Relaxed structures from a DFT study of Au on Al's site in Al2O3 (R-3c)

They can include metastable forms, forms that only their symmetry keeps from distorting, and reference structures, such as a clean host or a free molecule. Many lattices were held, and may come from another functional. Learned potentials proposed many of the starting structures, and made any amorphous part.

A supercell with the defect (75 Al, 1 Au and 114 O atoms, charge +2), relaxed in r2SCAN:
190
Lattice="4.7596 10.9917 -4.3321 7.1393 -9.6178 -4.3321 -11.8989 -1.374 -4.3321" pbc="T T T"
Al 0.006 -0.002 -11.101
Al 0.017 -2.761 -10.608
Al -2.376 1.396 -10.608
Al 2.384 1.375 -10.591
O -3.12 -5.388 -9.753
O -3.118 -2.872 -9.764
O -0.713 -1.263 -9.765
O -3.308 0.015 -9.764
O 1.467 -0.008 -9.753
O 6.22 0 -9.75
O -3.107 5.387 -9.751
O -0.93 -4.11 -9.73
O 1.653 -2.862 -9.749
O 4.036 -1.265 -9.746
O -0.735 1.25 -9.729
O 4.031 1.261 -9.745
O -3.107 2.863 -9.749
O 1.649 2.853 -9.745
O -0.922 4.118 -9.75
Al -2.38 -1.373 -9.097
Al -4.781 -5.504 -8.911
Al 0.004 -5.5 -8.905
Al 2.398 -1.388 -8.911
Al 7.137 -1.376 -8.914
Al 4.761 2.746 -8.905
Al -4.757 2.771 -8.911
Al 0.001 2.754 -8.905
Al -2.395 6.868 -8.9
Al -2.41 -4.188 -8.46
Al 0.073 0.007 -8.461
Al -4.802 0.06 -8.46
Al -4.758 -8.243 -8.422
Al 2.394 -4.13 -8.435
Al 4.758 0.001 -8.422
Al 9.519 0.001 -8.434
Al -2.379 4.138 -8.435
Al 2.381 4.103 -8.419
Al -4.758 8.245 -8.425
O -3.841 -9.616 -7.58
O -6.407 -8.355 -7.579
O -1.656 -8.355 -7.579
O -4.03 -6.755 -7.58
O 0.725 -6.761 -7.579
O -6.217 -5.49 -7.582
O -1.46 -5.496 -7.578
O 3.305 -5.5 -7.585
O 0.746 -4.251 -7.586
O -4.031 -4.228 -7.582
O 5.488 -4.231 -7.584
O -1.579 -2.66 -7.639
O -6.434 -2.643 -7.586
O 3.104 -2.638 -7.582
O 7.864 -2.635 -7.59
O -3.893 -1.424 -7.639
O 0.918 -1.376 -7.582
O 5.68 -1.371 -7.58
O 10.44 -1.371 -7.581
O -6.409 -0.109 -7.578
O 3.106 -0.112 -7.58
O 7.871 -0.11 -7.581
O -1.666 -0.038 -7.639
O -4.026 1.483 -7.582
O 0.73 1.484 -7.578
O 5.489 1.482 -7.58
O 10.247 1.484 -7.582
O -6.215 2.746 -7.58
O 3.304 2.744 -7.579
O -1.452 2.772 -7.585
O 8.064 2.751 -7.59
O -4.027 4.007 -7.582
O 0.732 4.009 -7.579
O 5.489 4.008 -7.58
O -6.412 5.605 -7.58
O -1.649 5.613 -7.585
O 3.114 5.6 -7.579
O -3.839 6.869 -7.584
O 0.926 6.869 -7.582
O -6.41 8.129 -7.59
O -1.663 8.136 -7.578
O -4.034 9.73 -7.58
Al 9.514 -2.752 -6.769
Al 7.138 1.381 -6.769
Al -7.141 -6.865 -6.746
Al -2.38 -6.877 -6.736
Al 2.377 -6.866 -6.738
Al -4.852 -2.816 -6.731
Al 0.107 -2.794 -6.731
Al 4.757 -2.751 -6.746
Al -7.145 1.379 -6.735
Al 2.386 1.377 -6.736
Al -2.393 1.489 -6.73
Al -4.755 5.495 -6.746
Al -0.002 5.493 -6.738
Al 4.765 5.486 -6.73
Al -2.392 9.619 -6.731
Al -4.754 -5.522 -6.256
Al 0 -5.514 -6.255
Al 4.757 -5.494 -6.256
Al -7.155 -1.364 -6.255
Au -2.379 -1.374 -6.331
Al 2.4 -1.355 -6.256
Al 7.119 -1.381 -6.275
Al -9.521 2.744 -6.259
Al -4.786 2.756 -6.256
Al 0.016 2.757 -6.255
Al 4.757 2.752 -6.259
Al -2.38 6.867 -6.256
Al 7.141 6.872 -6.256
Al 2.378 -9.614 -6.24
Al 2.378 6.867 -6.24
O 4.033 -9.729 -5.424
O 1.649 -8.131 -5.416
O 6.409 -8.134 -5.418
O -0.924 -6.872 -5.412
O 3.837 -6.869 -5.421
O -3.105 -5.615 -5.412
O 1.648 -5.605 -5.416
O 6.405 -5.611 -5.413
O -5.487 -4.023 -5.41
O -0.722 -3.993 -5.426
O 4.028 -4.009 -5.418
O -3.338 -2.844 -5.408
O -8.058 -2.746 -5.415
O 1.468 -2.74 -5.41
O 6.214 -2.748 -5.417
O -10.247 -1.484 -5.415
O -5.477 -1.499 -5.426
O -0.627 -1.468 -5.408
O 4.034 -1.483 -5.418
O -7.869 0.115 -5.412
O 1.656 0.119 -5.411
O 6.425 0.113 -5.397
O -3.174 0.191 -5.408
O -10.443 1.375 -5.413
O -5.69 1.375 -5.411
O -0.94 1.371 -5.426
O 3.844 1.376 -5.413
O -7.873 2.642 -5.413
O -3.121 2.642 -5.41
O 1.654 2.637 -5.413
O 6.413 2.649 -5.42
O -5.492 4.235 -5.418
O -0.73 4.23 -5.416
O 4.032 4.235 -5.413
O -3.301 5.494 -5.419
O 1.457 5.495 -5.415
O 6.217 5.502 -5.414
O -0.728 6.758 -5.421
O 4.029 6.762 -5.418
O 1.65 8.358 -5.423
O 6.41 8.357 -5.421
O 3.836 9.616 -5.423
Al 4.758 -8.24 -4.582
Al 2.389 -4.133 -4.568
Al -9.522 0 -4.573
Al 4.753 -0.001 -4.573
Al -2.375 4.136 -4.568
Al 2.381 4.124 -4.573
Al 4.763 8.244 -4.582
Al -2.345 -4.18 -4.535
Al -4.827 -0.001 -4.535
Al 0.033 0.06 -4.535
Al 2.378 -6.869 -4.093
Al 4.745 -2.755 -4.103
Al -7.157 1.382 -4.087
Al 2.396 1.385 -4.087
Al 0 5.494 -4.093
Al 4.759 5.495 -4.09
Al -4.79 -2.755 -4.044
Al 0.021 -2.77 -4.044
Al -2.371 1.404 -4.044
O 3.11 -5.385 -3.252
O -1.651 -2.855 -3.27
O 3.103 -2.86 -3.253
O -4.027 -1.265 -3.27
O -1.461 -0.002 -3.27
O 0.925 -4.133 -3.245
O 0.728 -1.257 -3.25
O -6.227 -0.001 -3.247
O 3.302 0.005 -3.247
O -4.034 1.26 -3.25
O 0.732 1.272 -3.247
O -1.642 2.869 -3.245
O 3.111 2.864 -3.246
O 0.924 4.125 -3.248
O 3.111 5.387 -3.247
Al -2.38 -1.374 -2.409
Al 2.384 -1.373 -2.406
Al 0.006 2.758 -2.398
Al 0.004 0.001 -1.908
